Relaxed structures: amorphous Zr36Hf26Nb23Y15 oxide

A learned potential made each cell by melting and quenching, and DFT then relaxed it at 0 K.

A cell of the glass, with its volume free (Hf9Nb7O67Y5Zr12), relaxed in r2SCAN+rVV10:
100
Lattice="10.7044 0 0 0 10.7044 0 0 0 10.7044" pbc="T T T"
Zr 6.936 2.861 0.039
O 6.606 6.502 0.006
Hf 5.505 9.814 0.036
O 1.882 8.336 0.139
Zr 8.309 7.95 0.363
Hf 9.901 0.957 0.465
O 7.96 4.358 0.898
O 10.37 7.177 0.878
Nb 3.533 7.399 1.04
O 8.123 1.409 1.185
O 9.436 9.649 1.238
O 6.9 9.219 1.391
O 0.846 0.369 1.521
O 5.481 3.378 1.516
O 4.235 9.173 1.607
Y 0.315 5.024 1.682
Zr 0.587 8.785 1.838
O 3.063 1.406 1.852
Zr 6.673 5.419 2.004
O 10.362 2.748 2.116
O 2.049 6.623 2.068
O 8.079 6.937 2.144
O 5.637 0.698 2.21
O 4.788 6.531 2.263
O 2.041 3.888 2.616
Zr 7.55 10.702 2.578
Zr 1.385 2.039 2.965
O 2.221 9.14 3.138
Zr 3.779 10.555 3.07
O 7.451 3.176 3.194
Nb 5.627 2.542 3.255
O 9.885 4.904 3.612
Y 3.224 5.455 3.604
O 10.588 8.325 3.737
O 9.151 1.048 3.773
Nb 9.223 3.045 3.802
O 5.157 4.326 3.883
O 7.32 5.594 4.041
O 8.016 9.3 4.023
Zr 8.579 7.357 4.167
O 4.271 1.691 4.259
O 2.017 0.527 4.401
O 6.703 1.076 4.557
O 4.681 9.767 4.728
O 0.532 2.711 4.763
Zr 1.371 9.266 5.023
O 1.755 5.623 5.172
O 4.499 6.319 5.543
O 6.816 7.485 5.544
Zr 8.436 10.698 5.527
O 8.777 3.457 5.571
Nb 6.207 5.387 5.556
O 10.519 10.486 5.798
Y 10.513 4.956 5.936
O 9.475 6.921 5.874
O 2.77 8.09 5.946
Hf 5.178 0.714 6.027
Hf 1.624 1.683 6.232
Hf 5.011 8.37 6.183
O 5.926 3.645 6.259
O 6.641 9.998 6.599
O 3.552 1.706 6.693
Zr 2.615 6.18 6.933
O 8.495 1.36 6.967
O 7.511 5.352 7.015
O 1.834 10.392 7
O 1.787 3.642 7.139
Hf 7.746 3.245 7.401
O 8.878 9.574 7.359
O 4.338 9.783 7.467
O 6.087 1.669 7.623
Y 8.011 7.541 7.567
O 0.379 1.674 7.788
O 0.767 5.838 7.795
O 5.722 7.269 7.908
Nb 10.598 10.43 7.906
O 9.748 3.935 7.998
O 4.085 5.22 7.964
Y 4.351 3.104 8.148
O 0.53 8.679 8.263
Hf 7.442 0.289 8.514
O 2.632 7.381 8.564
Hf 2.719 9.395 8.676
Nb 0.695 3.603 8.784
O 8.086 2.375 9.213
O 9.23 7.218 9.35
O 9.351 0.144 9.416
O 5.978 4.194 9.378
Nb 5.201 6.16 9.382
O 2.712 2.804 9.531
Zr 0.593 7.009 9.526
O 7.118 9.145 9.519
O 1.221 10.658 9.524
O 3.695 10.664 10.025
O 6.195 0.882 10.093
O 4.545 8.104 10.078
O 0.749 4.995 10.191
O 0.368 2.365 10.318
Hf 2.299 1.242 10.639
O 3.775 5.841 10.622

A cell of the glass, with its volume free (Hf8Nb8O66Y4Zr12), relaxed in r2SCAN+rVV10:
98
Lattice="10.6916 0 0 0 10.6916 0 0 0 10.6916" pbc="T T T"
Y 1.743 5.435 0.235
O 5.66 9.705 0.158
O 9.541 0.418 0.338
Zr 8.17 6.439 0.409
Y 6.198 2.27 0.499
O 6.143 6.984 0.495
O 1.744 0.398 0.585
Zr 7.827 9.802 0.74
O 3.638 6.283 0.867
O 0.127 9.028 1.045
O 0.519 2.36 1.378
Zr 5.316 5.402 1.484
O 4.523 1.408 1.649
Nb 0.28 0.332 1.753
O 7.501 5.176 1.793
O 3.793 8.882 1.839
O 7.031 0.688 1.863
O 9.132 7.262 2.05
O 0.948 4.784 2.283
O 8.559 2.767 2.434
O 5.809 3.482 2.352
O 6.804 8.831 2.414
Hf 5.157 10.28 2.387
O 9.124 10.02 2.567
Nb 10.459 3.196 2.964
Nb 10.228 8.314 3.016
O 1.077 7.231 3.172
O 0.943 9.855 3.154
O 3.514 4.326 3.447
O 5.438 6.314 3.373
O 10.281 1.339 3.499
Zr 4.355 2.373 3.464
Hf 8.105 0.918 3.594
Hf 7.443 4.15 3.566
O 3.615 0.265 3.697
Y 2.769 8.806 3.813
Nb 1.834 5.364 3.938
O 9.49 4.621 3.964
O 5.947 1.004 4.059
Zr 6.678 7.79 4.108
O 1.2 3.315 4.334
O 3.144 6.675 4.444
O 5.119 9.099 4.37
O 9.048 7.826 4.518
O 7.379 5.873 4.727
O 5.777 3.653 4.83
O 8.026 2.47 4.946
O 7.812 10.031 4.979
Zr 4.633 5.313 5.181
O 0.692 5.905 5.366
O 3.608 2.01 5.466
Hf 4.762 0.145 5.583
Zr 9.289 5.973 5.61
O 0.006 9.226 5.805
O 2.764 4.661 5.976
O 1.073 0.952 6.177
Nb 1.834 2.578 6.213
O 5.258 6.917 6.232
O 3.062 9.689 6.179
Nb 8.869 9.211 6.292
Zr 6.947 2.89 6.615
O 8.221 4.683 6.812
O 8.019 7.607 6.808
O 0.386 3.704 6.866
O 5.794 1.302 7.026
O 5.508 9.56 7.103
O 2.047 7.558 7.239
Nb 1.517 5.677 7.337
Zr 1.242 9.852 7.261
O 5.528 4.291 7.379
Hf 4.055 8.133 7.403
O 10.215 6.15 7.472
O 8.772 10.579 7.502
Y 6.69 6.147 7.946
O 2.553 2.493 8.063
O 8.294 2.579 8.163
Hf 9.629 4.29 8.383
O 3.156 5.444 8.413
O 10.596 8.765 8.421
O 0.633 0.533 8.725
Zr 5.496 0 8.871
Zr 4.12 3.719 8.919
O 5.088 7.32 8.907
O 0.858 4.904 8.988
O 3.722 9.488 9.028
Hf 9.284 1.047 9.07
O 8.157 5.291 9.429
O 4.831 1.749 9.489
O 10.327 2.75 9.64
O 7.355 0.527 9.803
Zr 1.505 1.994 10.01
Nb 0.147 8.073 10.129
O 1.985 7.691 10.183
O 8.563 8.331 10.258
O 5.45 4.24 10.389
O 2.745 3.499 10.524
O 10.327 6.358 10.662
Hf 4.222 8.097 10.67

A cell of the glass, with its volume free (Hf8Nb8O67Y6Zr11), relaxed in r2SCAN+rVV10:
100
Lattice="10.7616 0 0 0 10.7616 0 0 0 10.7616" pbc="T T T"
Hf 10.123 6.281 0.114
O 5.034 1.457 0.187
O 6.583 3.251 0.224
O 4.013 4.342 0.379
O 1.183 0.068 0.55
O 2.077 8.105 0.523
Nb 8.45 9.174 0.699
O 7.281 0.137 0.792
O 6.507 6.016 0.774
Nb 3.874 8.654 0.809
Zr 3.036 0.896 0.933
O 1.003 5.09 0.93
O 10.287 8.189 0.888
Hf 7.788 4.525 1.337
O 10.571 2.336 1.689
O 9.58 10.563 1.668
Zr 6.431 1.662 1.897
O 9.465 5.647 2
O 2.538 2.478 2.097
O 4.015 6.893 2.091
O 7.693 8.186 2.059
O 8.135 2.732 2.278
O 5.285 9.064 2.254
Y 0.763 9.289 2.333
O 2.916 9.857 2.334
Zr 1.007 3.793 2.467
Zr 6.096 6.918 2.536
O 4.578 0.907 2.626
O 6.993 5.182 3.068
Hf 9.423 1.159 3.22
O 1.367 7.151 3.247
O 5.632 3.056 3.29
O 2.918 4.667 3.405
O 7.431 0.632 3.514
O 0.64 0.425 3.68
Nb 4.448 10.04 3.695
Zr 3.743 2.819 3.796
Zr 10.111 6.54 3.808
O 9.985 8.539 3.825
Hf 3.12 6.575 3.927
O 0.19 4.707 4.235
O 1.533 2.711 4.54
O 5.373 6.876 4.452
O 9.303 2.716 4.577
Y 7.236 3.714 4.73
O 3.494 0.839 4.85
O 3.387 8.705 4.781
O 8.444 6.139 4.895
O 5.79 9.647 4.94
O 9.369 0.097 5.163
Nb 1.512 0.936 5.366
Zr 7.425 10.76 5.584
O 4.214 3.422 5.739
Nb 10.538 3.555 5.82
Zr 10.298 9.015 5.763
O 6.397 1.741 5.859
Zr 6.96 6.929 5.929
O 0.21 6.982 5.856
O 1.333 9.9 5.926
O 3.037 6.215 5.999
O 8.161 8.75 6.149
O 6.321 5.004 6.321
O 0.215 1.846 6.587
Nb 3.826 8.642 6.728
O 9.032 3.971 6.832
Zr 4.596 1.687 6.903
O 2.551 1.374 7.094
Hf 4.398 5.001 7.115
O 1.092 4.227 7.234
O 4.475 10.27 7.249
O 5.123 7.375 7.267
Zr 1.39 6.319 7.434
O 7.7 6.945 7.836
O 10.36 8.745 7.823
O 7.553 10.621 7.751
O 2.398 8.291 7.862
O 3.767 3.266 8.163
Hf 8.441 8.815 8.322
O 5.919 1.987 8.516
Nb 1.594 2.422 8.512
O 3.05 5.678 8.513
Y 7.844 3.668 8.684
O 0.826 0.713 8.941
O 5.744 4.702 8.887
O 0.691 6.644 9.368
Y 0.966 9.25 9.532
Hf 6.893 0.537 9.567
O 0.183 2.987 9.605
Y 6.381 6.807 9.565
O 8.481 1.784 9.672
O 6.905 9.194 9.834
O 9.477 10.106 9.867
O 2.797 2.185 10.05
Nb 4.749 3.201 9.99
O 8.598 7.571 10.124
O 8.742 4.911 10.25
O 4.451 7.457 10.285
O 3.734 10.103 10.449
Hf 10.295 1.233 10.574
Y 2.691 6 10.629

A cell of the glass, with its volume free (Hf9Nb7O67Y5Zr12), relaxed in r2SCAN+rVV10:
100
Lattice="10.9569 0 0 0 10.9569 0 0 0 10.9569" pbc="T T T"
Y 1.426 0.513 0.112
O 10.172 0.957 0.174
Y 5.143 0.605 0.293
O 1.13 6.951 0.253
Nb 0.138 8.566 0.398
O 1.277 2.719 0.456
O 5.108 2.822 0.54
O 8.338 3.218 0.508
Hf 3.058 6.365 0.537
Hf 5.618 8.249 0.619
O 7.052 6.482 0.919
Hf 8.523 10.915 0.941
O 9.689 7.106 0.982
O 7.561 9.003 0.95
Zr 3.21 3.364 1.121
Zr 6.412 4.316 1.109
Hf 10.197 2.658 1.24
O 1.513 9.628 1.256
O 3.254 1.213 1.449
O 4.492 5.067 1.367
O 6.864 0.887 1.65
O 3.763 7.704 1.776
O 9.938 9.625 1.775
O 4.891 9.9 1.837
O 2.021 5.161 2.011
Zr 0.115 5.967 2.248
O 0.843 0.894 2.577
O 9.149 1.381 2.58
O 0.465 7.843 2.729
Y 8.212 7.749 2.752
O 7.261 3.624 2.92
O 9.231 5.755 2.991
O 6.039 7.905 3.029
O 10.571 3.522 3.129
O 3.027 3.139 3.154
Zr 0.688 9.79 3.151
Nb 4.444 8.769 3.325
Nb 3.154 1.096 3.383
Zr 7.079 1.553 3.578
O 2.722 10.139 3.648
O 4.919 1.17 3.791
Zr 2.762 5.075 3.993
Hf 10.744 1.666 4.204
O 7.468 10.671 4.169
Zr 8.735 4.315 4.261
O 4.668 5.131 4.278
O 0.847 5.893 4.325
O 3.262 7.359 4.375
O 10.409 10.612 4.617
O 1.894 1.539 4.808
O 7.428 5.775 4.845
O 8.754 8.233 4.825
O 8.868 2.244 5.036
O 4.781 9.196 5.175
O 6.403 2.937 5.406
Hf 8.544 10.079 5.681
Zr 5.818 4.895 5.803
O 2.209 4.376 5.901
O 9.698 5.15 5.98
O 0.07 2.326 6.238
Nb 3.649 7.982 6.184
Hf 0.563 5.978 6.353
Zr 8.412 6.925 6.405
Zr 2.065 2.497 6.636
O 1.817 7.791 6.69
O 3.939 1.513 6.838
O 4.464 6.466 6.773
O 7.44 0.584 6.87
O 10.291 7.448 7.058
O 7.723 8.837 7.132
Hf 5.987 2.129 7.242
O 9.849 10.829 7.233
Zr 9.31 1.821 7.252
O 6.952 5.928 7.316
O 1.875 10.901 7.37
O 5.125 3.932 7.549
O 4.195 9.241 7.707
Y 0.32 9.292 7.824
Nb 3.576 0.022 8.107
O 7.719 2.908 8.09
O 0.871 5.18 8.226
O 5.507 0.687 8.64
O 1.804 2.534 8.652
Zr 6.807 9.964 8.7
O 10.17 2.911 8.83
Y 5.416 5.804 8.805
O 8.954 5.932 9.288
O 6.847 7.829 9.493
Nb 0.965 3.947 9.598
Hf 8.587 3.976 9.632
O 3.238 0.413 9.875
O 0.904 9.555 9.859
O 7.847 0.022 9.972
O 9.585 8.646 9.951
O 6.667 4.579 10.059
O 5.407 9.668 10.213
O 2.674 4.624 10.34
O 4.421 7.077 10.271
Nb 8.375 7.254 10.441
O 10.511 4.417 10.947

A cell of the glass, with its volume free (Hf9Nb7O67Y5Zr12), relaxed in r2SCAN+rVV10:
100
Lattice="10.5338 0 0 0 10.5338 0 0 0 10.5338" pbc="T T T"
O 6.155 1.394 0.275
O 5.015 6.454 0.279
O 6.729 8.357 0.312
O 3.9 8.797 0.278
Nb 8.33 1.721 0.47
O 9.91 3.004 0.614
O 9.85 0.49 0.922
Zr 1.666 8.607 0.894
Hf 1.203 1.95 1.005
Zr 6.505 5.204 1.015
O 4.439 4.11 1.12
O 7.294 3.264 1.278
O 2.129 6.678 1.291
O 1.609 0.019 1.602
O 8.79 5.341 1.567
O 3.197 1.958 1.737
O 1.633 3.972 1.831
Hf 4.863 7.771 1.926
O 5.424 9.936 1.96
O 7.729 1.138 2.322
O 6.629 6.721 2.336
Hf 10.189 4.174 2.537
O 0.412 8.433 2.577
Y 8.939 7.17 2.752
O 3.103 8.568 2.758
O 0.262 2.005 2.921
O 8.371 9.309 2.881
Zr 10.203 10.347 2.938
Zr 3.649 3.791 3.077
O 5.984 4.452 3.129
O 4.123 6.143 3.067
Y 3.327 0.254 3.156
Nb 6.969 2.79 3.169
O 5.035 2.153 3.391
O 0.126 5.917 3.398
Zr 2.047 6.744 3.45
Zr 6.745 10.099 3.623
O 8.477 3.67 3.836
O 5.786 8.25 4.004
O 1.339 10.531 4.247
O 2.425 4.954 4.433
Hf 5.939 6.088 4.431
O 7.969 6.297 4.556
O 9.499 0.871 4.726
O 6.953 1.51 4.69
O 2.452 2.352 4.656
O 0.158 3.771 4.871
O 4.699 0.073 4.968
Nb 0.551 1.944 5.116
O 9.808 8.848 5.128
O 4.462 3.901 5.169
O 2.062 7.648 5.288
Zr 4.981 1.997 5.666
O 7.336 9.704 5.653
Zr 8.99 4.905 5.758
O 4.583 6.77 5.764
Zr 1.083 9.29 5.889
Nb 2.566 4.036 6.22
O 6.999 4.568 6.218
Y 5.275 8.819 6.193
Hf 8.154 1.108 6.335
O 9.514 6.713 6.562
O 1.102 0.683 6.653
O 9.407 2.586 6.696
Nb 8.65 8.413 6.675
O 1.401 5.55 6.762
Hf 2.996 6.777 7.029
O 6.926 7.515 6.966
O 6.474 1.983 7.134
O 3.559 2.163 7.066
O 3.096 9.223 7.058
O 1.264 3.037 7.359
O 3.637 4.894 7.516
O 0.151 8.691 7.632
O 8.831 10.27 7.585
O 9.056 4.736 7.927
Zr 6.961 3.848 8.141
Hf 2.18 1.301 8.298
O 4.597 7.462 8.272
Y 10.427 6.622 8.647
Hf 10.235 3.32 8.748
O 5.672 9.503 8.678
O 8.513 8.046 8.754
O 2.27 7.274 8.996
Hf 6.542 7.35 9.022
Nb 3.517 9.056 8.963
O 5.311 3.59 9.233
O 0.266 1.349 9.253
O 8.224 2.591 9.251
Zr 9.929 9.82 9.33
O 3.926 0.556 9.378
O 1.747 9.851 9.401
O 7.121 5.513 9.522
O 0.733 4.837 9.551
O 2.41 2.703 9.874
O 7.94 10.504 10.074
Y 2.786 5.265 10.335
O 10.445 8.221 10.445
Zr 4.391 2.389 10.492
Nb 6.055 10.059 10.467

A cell of the glass, with its volume free (Hf8Nb8O66Y4Zr12), relaxed in r2SCAN+rVV10:
98
Lattice="10.6924 0 0 0 10.6924 0 0 0 10.6924" pbc="T T T"
O 6.885 0.467 0.178
Nb 8.459 1.735 0.243
O 6.026 8.199 0.242
Zr 4.174 4.456 0.283
Hf 1.943 7.141 0.27
Y 9.253 6.188 0.503
O 10.261 1.993 0.775
O 7.737 3.324 0.823
O 4.379 2.6 1.007
O 8.429 8.366 1.319
O 2.822 5.587 1.365
O 4.659 0.199 1.626
Zr 4.801 8.921 1.65
O 0.627 9.543 1.565
O 0.34 6.96 1.851
O 1.893 2.27 1.977
Nb 9.544 9.798 2.036
O 10.295 4.464 2.068
O 7.778 5.915 2.148
O 2.902 8.06 2.183
O 8.546 0.779 2.265
O 5.044 4.746 2.261
O 6.172 2.226 2.812
Zr 7.045 4.04 2.781
O 5.364 7.325 2.814
Zr 3.916 1.79 2.878
O 6.487 9.504 2.93
Y 10.567 2.284 3.043
Hf 3.8 6.168 3.055
Nb 0.096 5.725 3.307
Zr 7.405 7.556 3.299
Hf 1.704 9.339 3.37
O 2.744 0.261 3.612
O 8.958 8.865 3.707
O 10.625 10.669 3.65
Hf 6.868 0.581 3.754
O 8.636 3.152 3.911
O 1.911 5.986 4.081
O 3.254 3.168 4.317
O 9.348 5.961 4.448
O 5.044 0.894 4.473
O 0.519 3.991 4.538
O 6.766 4.858 4.609
O 0.577 8.249 4.73
O 3.082 8.581 4.806
O 4.124 5.529 4.982
O 6.602 7.541 5.201
O 8.155 0.282 5.342
Nb 2.296 4.338 5.332
Zr 9.981 9.664 5.493
Hf 8.978 4.114 5.708
Y 3.599 10.575 5.778
O 1.164 0.097 5.917
Nb 5.764 5.703 6.018
Zr 1.957 7.686 6.245
O 9.983 2.342 6.406
O 5.654 10.024 6.434
O 8.611 8.381 6.542
O 7.54 3.006 6.697
O 1.887 3.208 6.774
O 2.247 5.75 6.84
O 7.723 5.605 6.857
Nb 6.696 8.645 6.872
Hf 8.299 1.233 7.173
O 10.335 5.13 7.155
O 5.146 7.265 7.187
O 5.261 4.578 7.318
O 9.99 0.092 7.426
Nb 0.969 1.452 7.367
O 0.237 8.178 7.364
O 2.993 8.899 7.45
O 2.834 0.959 7.626
Zr 9.187 6.633 7.846
O 7.617 10.194 8.225
Zr 1.41 4.731 8.543
Y 6.997 4.062 8.666
O 6.896 7.824 8.664
O 0.531 2.864 8.861
Hf 10.397 9.479 8.97
O 8.369 2.099 9.106
Zr 2.874 9.989 9.139
O 0.97 0.438 9.172
Zr 4.943 7.183 9.304
O 4.928 10.32 9.302
O 8.548 5.411 9.356
O 5.486 2.62 9.459
O 3.12 6.11 9.501
O 9.207 7.971 9.561
O 1.315 8.698 9.788
O 0.539 5.964 9.906
O 2.547 3.673 9.994
O 5.664 5.475 10.035
Hf 7.523 9.244 10.066
O 3.059 0.843 10.469
Nb 5.05 1.149 10.466
O 3.634 8.388 10.489
O 9.284 10.362 10.586
Zr 1.485 2.087 10.666
